Relaxed surfaces of C19Sc10Zr14Mg6Ba2Si (P-3m1)

Miller indices refer to the conventional cell with roughly a = 6.7 Å, c = 22.9 Å. A slab's termination, or an adsorbate's site, needn't be the most stable one. Unless it was free, the lattice is the bulk crystal's, which may come from another functional.

A (0001) slab with Ba4C19Mg8Sc10Zr14 beyond the crystal's formula (Ba6C38Mg14Sc20SiZr28), relaxed in r2SCAN:
107
Lattice="6.6844 0 0 -3.3422 5.7889 0 0 0 66.6878" pbc="T T F"
Ba 0.006 3.856 9.036
Mg -3.336 5.785 10.053
Ba 3.349 1.926 11.047
Mg 0.005 1.98 12.452
Mg -1.62 4.794 12.453
Mg 1.631 4.795 12.452
Sc 1.678 0.963 15.179
Sc 5.016 0.963 15.179
Sc 0.005 3.856 15.181
Sc 3.347 3.854 15.179
C 0.005 1.931 16.281
C 3.347 1.927 16.295
C -1.663 4.819 16.281
C 1.673 4.819 16.281
Zr 3.347 0.013 17.738
Zr 1.69 2.884 17.738
Zr 5.004 2.884 17.738
Zr -3.337 5.786 17.766
C 1.656 0.951 19.044
C 5.038 0.95 19.044
C 3.347 3.879 19.044
C 0.005 3.856 19.087
Sc 3.347 1.927 20.429
Zr 0.005 1.989 20.394
Zr -1.613 4.79 20.394
Zr 1.622 4.79 20.394
C -1.666 2.892 21.767
C 1.676 2.892 21.767
C 0.005 5.786 21.767
Zr 1.73 0.993 23.137
Zr 4.964 0.993 23.137
Zr 3.347 3.794 23.137
Sc 0.005 3.857 23.104
C 3.347 1.927 24.444
C 0.005 1.903 24.49
C -1.687 4.833 24.49
C 1.696 4.833 24.49
Zr -1.655 2.899 25.795
Zr 1.664 2.899 25.794
Zr -3.338 5.786 25.76
Zr 0.005 5.772 25.795
C 0.005 3.857 27.245
C 1.689 0.97 27.25
C 5.005 0.97 27.251
C 3.347 3.841 27.25
Sc 0.005 1.918 28.342
Sc -1.675 4.826 28.342
Sc 1.684 4.826 28.342
Sc 3.347 1.927 28.374
Mg 1.587 0.914 31.038
Mg 5.105 0.912 31.038
Mg 3.344 3.957 31.038
Ba -0.004 3.861 32.413
Si 0 0 33.344
Ba 3.346 1.927 34.275
Mg -0.002 1.832 35.65
Mg -1.762 4.877 35.65
Mg 1.755 4.874 35.65
Sc 1.658 0.963 38.345
Sc 5.017 0.963 38.346
Sc -0.005 3.862 38.314
Sc 3.337 3.871 38.345
C -0.005 1.948 39.438
C 3.338 1.932 39.443
C -1.663 4.819 39.437
C 1.653 4.819 39.438
Zr 3.337 0.016 40.893
Zr 6.68 0.003 40.928
Zr 1.678 2.89 40.893
Zr 4.997 2.89 40.893
C 1.646 0.956 42.197
C 5.029 0.956 42.197
C -0.005 3.862 42.244
C 3.338 3.886 42.197
Sc 3.337 1.932 43.584
Zr -0.005 1.995 43.551
Zr -1.622 4.796 43.551
Zr 1.612 4.796 43.551
C 3.337 0.003 44.921
C 1.666 2.897 44.921
C 5.008 2.897 44.921
Zr 1.72 0.999 46.293
Zr 4.955 0.999 46.294
Zr 3.337 3.8 46.293
Sc -0.005 3.862 46.259
C -0.005 1.909 47.644
C 3.337 1.932 47.601
C -1.696 4.838 47.643
C 1.686 4.838 47.644
Zr 6.68 0.003 48.922
Zr -1.662 2.905 48.95
Zr 1.652 2.905 48.95
Zr -0.005 5.776 48.95
C 1.67 0.97 50.407
C 5.005 0.97 50.407
C -0.005 3.862 50.392
C 3.337 3.858 50.407
Sc -0.005 1.935 51.509
Sc 3.337 1.932 51.507
Sc -1.674 4.826 51.509
Sc 1.664 4.826 51.509
Mg 1.712 0.994 54.235
Mg 4.962 0.994 54.235
Mg 3.337 3.809 54.235
Ba -0.006 3.863 55.641
Mg 6.678 0.003 56.635
Ba 3.336 1.933 57.652

A (0001) slab with C19Sc10Zr14 beyond the crystal's formula (Ba2C38Mg6Sc20SiZr28), relaxed in r2SCAN:
95
Lattice="6.6844 0 0 -3.3422 5.7889 0 0 0 52.1555" pbc="T T F"
Sc 1.667 0.963 7.949
Sc 5.017 0.963 7.949
Sc 3.342 3.864 7.949
Sc 0 3.859 7.953
C 0 1.938 8.985
C 3.342 1.93 9.006
C -1.664 4.82 8.985
C 1.664 4.82 8.985
Zr 0 0 10.531
Zr 3.342 0.017 10.496
Zr 1.686 2.886 10.496
Zr 4.998 2.886 10.496
C 1.652 0.954 11.771
C 5.033 0.954 11.771
C 0 3.859 11.823
C 3.342 3.881 11.771
Zr 0 1.994 13.14
Zr -1.615 4.792 13.14
Zr 1.615 4.792 13.14
Sc 3.342 1.93 13.175
C 3.342 0.001 14.502
C 1.672 2.894 14.502
C 5.012 2.894 14.502
Sc 0 3.859 15.841
Zr 1.726 0.996 15.872
Zr 4.959 0.996 15.872
Zr 3.342 3.796 15.872
C 0 1.906 17.226
C 3.342 1.93 17.18
C -1.692 4.836 17.226
C 1.692 4.836 17.226
Zr 0 0 18.495
Zr -1.659 2.901 18.529
Zr 1.659 2.901 18.529
Zr 0 5.775 18.529
C 1.684 0.972 19.987
C 5 0.972 19.987
C 3.342 3.844 19.987
C 0 3.859 19.98
Sc 0 1.92 21.077
Sc 3.342 1.93 21.108
Sc -1.679 4.829 21.077
Sc 1.679 4.829 21.077
Mg 1.584 0.915 23.773
Mg 5.1 0.915 23.773
Mg 3.342 3.96 23.773
Ba 0 3.859 25.149
Si 0 0 26.078
Ba 3.342 1.93 27.007
Mg 0 1.829 28.383
Mg -1.758 4.874 28.383
Mg 1.758 4.874 28.383
Sc 0 3.859 31.047
Sc 1.663 0.96 31.079
Sc 5.021 0.96 31.079
Sc 3.342 3.868 31.079
C 0 1.945 32.169
C 3.342 1.93 32.176
C -1.658 4.817 32.169
C 1.658 4.817 32.169
Zr 3.342 0.014 33.627
Zr 1.683 2.888 33.627
Zr 5.001 2.888 33.627
Zr 0 0 33.661
C 1.651 0.953 34.929
C 5.034 0.953 34.929
C 3.342 3.883 34.929
C 0 3.859 34.976
Sc 3.342 1.93 36.314
Zr 0 1.992 36.283
Zr -1.617 4.793 36.283
Zr 1.617 4.793 36.283
C -1.67 2.895 37.654
C 1.67 2.895 37.654
C 0 5.787 37.654
Zr 1.727 0.997 39.016
Zr 4.957 0.997 39.016
Zr 3.342 3.795 39.016
Sc 0 3.859 38.981
C 3.342 1.93 40.332
C 0 1.907 40.385
C -1.69 4.835 40.385
C 1.69 4.835 40.385
Zr 0 0 41.625
Zr -1.656 2.903 41.659
Zr 1.656 2.903 41.659
Zr 0 5.771 41.659
C 0 3.859 43.149
C 1.678 0.969 43.17
C 5.006 0.969 43.17
C 3.342 3.851 43.17
Sc 0 1.925 44.207
Sc 3.342 1.93 44.203
Sc -1.675 4.826 44.207
Sc 1.675 4.826 44.207

A (0001) slab with Ba4C19Mg10Sc10Zr14 beyond the crystal's formula (Ba6C38Mg16Sc20SiZr28), relaxed in r2SCAN:
109
Lattice="6.6844 0 0 -3.3422 5.7889 0 0 0 66.6878" pbc="T T F"
Mg 3.358 1.97 7.725
Ba 0.03 3.912 8.892
Mg 0.03 0.054 9.919
Ba 3.375 1.985 11.147
Mg 0.032 2.001 12.452
Mg -1.624 4.871 12.452
Mg 1.686 4.869 12.451
Sc 1.702 1.019 15.179
Sc 5.043 1.019 15.179
Sc 0.03 3.913 15.172
Sc 3.372 3.912 15.179
C 0.03 1.99 16.283
C 3.373 1.983 16.296
C -1.635 4.874 16.283
C 1.696 4.874 16.284
Zr 3.372 0.069 17.737
Zr -1.654 2.94 17.737
Zr 1.715 2.94 17.737
Zr 0.03 0.054 17.766
C 1.681 1.007 19.046
C 5.064 1.007 19.046
C 3.373 3.936 19.046
C 0.03 3.913 19.088
Zr 0.03 2.045 20.394
Sc 3.372 1.983 20.429
Zr -1.587 4.847 20.394
Zr 1.648 4.847 20.394
C 3.372 0.054 21.768
C -1.641 2.948 21.768
C 1.701 2.948 21.768
Zr 1.755 1.05 23.138
Zr 4.989 1.05 23.138
Sc 0.03 3.913 23.104
Zr 3.372 3.851 23.138
C 3.372 1.983 24.445
C 0.03 1.96 24.492
C -1.661 4.89 24.492
C 1.721 4.89 24.492
Zr 3.372 0.04 25.795
Zr 0.03 0.054 25.761
Zr -1.629 2.955 25.795
Zr 1.689 2.955 25.795
C 0.03 3.913 27.246
C 1.714 1.026 27.252
C 5.03 1.026 27.252
C 3.372 3.898 27.252
Sc 0.03 1.974 28.343
Sc -1.649 4.882 28.343
Sc 1.709 4.882 28.343
Sc 3.372 1.983 28.375
Mg 1.614 0.968 31.039
Mg 5.131 0.968 31.039
Mg 3.372 4.013 31.039
Ba 0.03 3.913 32.415
Si 0.03 0.051 33.344
Ba 3.374 1.983 34.273
Mg 0.031 1.881 35.649
Mg -1.727 4.927 35.649
Mg 1.789 4.927 35.649
Sc 1.695 1.013 38.344
Sc 5.053 1.013 38.344
Sc 0.031 3.912 38.313
Sc 3.374 3.921 38.345
C 0.031 1.998 39.436
C 3.374 1.983 39.442
C -1.626 4.869 39.436
C 1.689 4.869 39.436
Zr 0.031 0.053 40.927
Zr 3.374 0.067 40.892
Zr -1.651 2.941 40.892
Zr 1.714 2.941 40.892
C 1.682 1.006 42.196
C 5.065 1.006 42.196
C 0.031 3.912 42.243
C 3.374 3.936 42.196
Zr 0.031 2.045 43.55
Sc 3.374 1.983 43.583
Zr -1.586 4.846 43.55
Zr 1.649 4.846 43.55
C 3.374 0.053 44.92
C -1.64 2.947 44.92
C 1.703 2.947 44.92
Zr 1.756 1.049 46.293
Zr 4.991 1.049 46.293
Sc 0.031 3.912 46.259
Zr 3.374 3.85 46.293
C 0.031 1.959 47.642
C 3.374 1.983 47.599
C -1.66 4.889 47.642
C 1.722 4.889 47.642
Zr 0.031 0.053 48.922
Zr 3.373 0.038 48.951
Zr -1.627 2.955 48.951
Zr 1.689 2.955 48.951
C 1.708 1.021 50.404
C 5.039 1.021 50.404
C 0.031 3.912 50.392
C 3.373 3.906 50.404
Sc 0.031 1.983 51.509
Sc 3.374 1.983 51.516
Sc -1.639 4.877 51.509
Sc 1.702 4.877 51.509
Mg 1.717 1.028 54.236
Mg 5.03 1.029 54.236
Mg 3.374 3.895 54.236
Ba 0.032 3.915 55.541
Mg 0.031 0.053 56.769
Ba 3.373 1.982 57.796
Mg 0.027 3.893 58.963

A (0001) slab with Ba6C38Mg24Sc20Zr28 beyond the crystal's formula (Ba10C76Mg36Sc40Si2Zr56), relaxed in r2SCAN:
220
Lattice="6.6844 0 0 0 11.5778 0 0 0 66.6878" pbc="T T F"
Mg 3.342 4.097 7.105
Mg 1.606 1.763 8.087
Mg 5.078 1.763 8.087
Ba 3.342 9.887 8.87
Mg 1.564 4.603 9.492
Mg 5.121 4.603 9.492
Mg 0 11.553 10.029
Ba 0 7.717 11.011
Ba 3.342 1.801 11.305
Mg 0 2.104 12.375
Mg 3.342 7.7 12.418
Mg 1.655 4.866 12.533
Mg 5.029 4.866 12.533
Mg 1.683 10.494 12.458
Mg 5.001 10.494 12.458
Sc 1.668 0.964 15.176
Sc 5.016 0.964 15.176
Sc 0 3.858 15.176
Sc 3.342 3.86 15.182
Sc 1.671 6.765 15.183
Sc 5.014 6.765 15.183
Sc 0 9.648 15.19
Sc 3.342 9.656 15.179
C 0 1.935 16.279
C 3.342 1.928 16.289
C 1.665 4.827 16.279
C 5.019 4.827 16.279
C 0 7.723 16.298
C 3.342 7.732 16.284
C 1.677 10.614 16.287
C 5.008 10.614 16.287
Zr 3.342 0.019 17.738
Zr 1.684 2.889 17.737
Zr 5 2.889 17.737
Zr 0 5.808 17.737
Zr 1.658 8.681 17.741
Zr 5.026 8.681 17.741
Zr 0 0.004 17.768
Zr 3.342 5.793 17.766
C 1.651 0.958 19.045
C 5.033 0.958 19.045
C 3.342 3.885 19.041
C 1.691 6.745 19.044
C 4.993 6.745 19.044
C 0 9.675 19.047
C 0 3.862 19.086
C 3.342 9.652 19.091
Sc 3.342 1.933 20.429
Zr 0 1.995 20.395
Zr 1.618 4.796 20.394
Zr 5.067 4.796 20.394
Sc 0 7.722 20.43
Zr 3.342 7.784 20.396
Zr 1.725 10.586 20.396
Zr 4.96 10.586 20.396
C 3.342 0.004 21.768
C 1.671 2.899 21.767
C 5.013 2.899 21.767
C 0 5.792 21.766
C 1.671 8.687 21.768
C 5.013 8.687 21.768
Zr 1.725 1 23.137
Zr 4.959 1 23.137
Zr 3.342 3.801 23.136
Sc 0 3.863 23.104
Zr 1.617 6.788 23.137
Zr 5.067 6.788 23.137
Zr 0 9.589 23.138
Sc 3.342 9.652 23.105
C 3.342 1.933 24.444
C 0 7.722 24.444
C 0 1.91 24.491
C 1.691 4.84 24.491
C 4.993 4.84 24.491
C 3.342 7.699 24.491
C 1.651 10.628 24.491
C 5.034 10.628 24.491
Zr 0 0.004 25.76
Zr 1.659 2.905 25.794
Zr 5.025 2.905 25.794
Zr 0 5.779 25.795
Zr 3.342 5.792 25.76
Zr 1.683 8.694 25.795
Zr 5.002 8.694 25.795
Zr 3.342 11.568 25.795
C 0 3.863 27.246
C 3.342 9.652 27.246
C 1.684 0.976 27.251
C 5 0.976 27.251
C 3.342 3.848 27.251
C 1.658 6.765 27.251
C 5.027 6.765 27.251
C 0 9.637 27.251
Sc 0 1.924 28.342
Sc 1.679 4.833 28.342
Sc 5.005 4.833 28.342
Sc 3.342 7.713 28.342
Sc 1.663 10.622 28.342
Sc 5.021 10.622 28.342
Sc 3.342 1.933 28.373
Sc 0 7.722 28.373
Mg 1.585 0.921 31.038
Mg 5.099 0.921 31.038
Mg 3.342 3.963 31.04
Mg 1.757 6.71 31.038
Mg 4.927 6.71 31.038
Mg 0 9.752 31.04
Ba 0 3.868 32.413
Ba 3.342 9.657 32.413
Si 0 0 33.344
Si 3.342 5.789 33.344
Ba 3.342 1.921 34.275
Ba 0 7.71 34.274
Mg 0 1.826 35.648
Mg 3.342 7.614 35.648
Mg 1.757 4.868 35.65
Mg 4.927 4.868 35.65
Mg 1.585 10.657 35.65
Mg 5.099 10.657 35.65
Sc 1.663 0.956 38.345
Sc 5.021 0.956 38.345
Sc 0 3.856 38.314
Sc 3.342 3.865 38.346
Sc 1.679 6.745 38.345
Sc 5.005 6.745 38.345
Sc 3.342 9.644 38.315
Sc 0 9.653 38.346
C 0 1.941 39.437
C 3.342 1.926 39.442
C 1.658 4.813 39.437
C 5.027 4.813 39.437
C 0 7.714 39.442
C 3.342 7.73 39.437
C 1.684 10.601 39.437
C 5 10.601 39.437
Zr 3.342 0.01 40.893
Zr 1.683 2.884 40.893
Zr 5.002 2.884 40.893
Zr 0 5.799 40.893
Zr 3.342 5.785 40.928
Zr 1.659 8.673 40.893
Zr 5.025 8.673 40.893
Zr 0 11.574 40.928
C 1.651 0.949 42.196
C 5.034 0.949 42.196
C 0 3.856 42.244
C 3.342 3.879 42.197
C 1.691 6.738 42.197
C 4.993 6.738 42.197
C 3.342 9.644 42.244
C 0 9.668 42.197
Sc 3.342 1.926 43.583
Zr 0 1.988 43.55
Zr 1.617 4.789 43.551
Zr 5.067 4.789 43.551
Sc 0 7.715 43.584
Zr 3.342 7.777 43.551
Zr 1.725 10.578 43.55
Zr 4.959 10.578 43.55
C 1.671 2.891 44.92
C 5.013 2.891 44.92
C 0 5.786 44.922
C 1.671 8.679 44.921
C 5.013 8.679 44.921
C 3.342 11.574 44.92
Zr 1.725 0.992 46.292
Zr 4.96 0.992 46.292
Zr 3.342 3.794 46.292
Sc 0 3.856 46.258
Zr 1.618 6.781 46.294
Zr 5.067 6.781 46.294
Zr 0 9.583 46.293
Sc 3.342 9.644 46.259
C 0 1.903 47.64
C 3.342 1.926 47.597
C 1.691 4.833 47.643
C 4.993 4.833 47.643
C 0 7.715 47.602
C 3.342 7.693 47.647
C 1.651 10.62 47.643
C 5.033 10.62 47.643
Zr 1.658 2.897 48.947
Zr 5.026 2.897 48.947
Zr 3.342 5.785 48.922
Zr 0 11.574 48.919
Zr 3.342 11.558 48.95
Zr 0 5.77 48.951
Zr 1.684 8.689 48.951
Zr 5 8.689 48.951
C 1.677 0.964 50.401
C 5.008 0.964 50.401
C 3.342 3.846 50.404
C 0 3.854 50.39
C 1.665 6.751 50.409
C 5.019 6.751 50.409
C 0 9.643 50.409
C 3.342 9.65 50.399
Sc 0 1.93 51.498
Sc 3.342 1.922 51.509
Sc 1.671 4.813 51.504
Sc 5.014 4.813 51.504
Sc 0 7.72 51.512
Sc 3.342 7.717 51.506
Sc 1.668 10.614 51.512
Sc 5.016 10.614 51.512
Mg 1.683 1.084 54.23
Mg 5.001 1.084 54.23
Mg 1.655 6.711 54.155
Mg 5.029 6.711 54.155
Mg 3.342 3.878 54.27
Mg 0 9.474 54.312
Ba 3.342 9.777 55.382
Ba 0 3.861 55.677
Mg 0 0.024 56.659
Mg 1.564 6.975 57.196
Mg 5.121 6.975 57.196
Ba 3.342 1.691 57.818
Mg 1.606 9.815 58.601
Mg 5.078 9.815 58.601
Mg 3.342 7.48 59.583
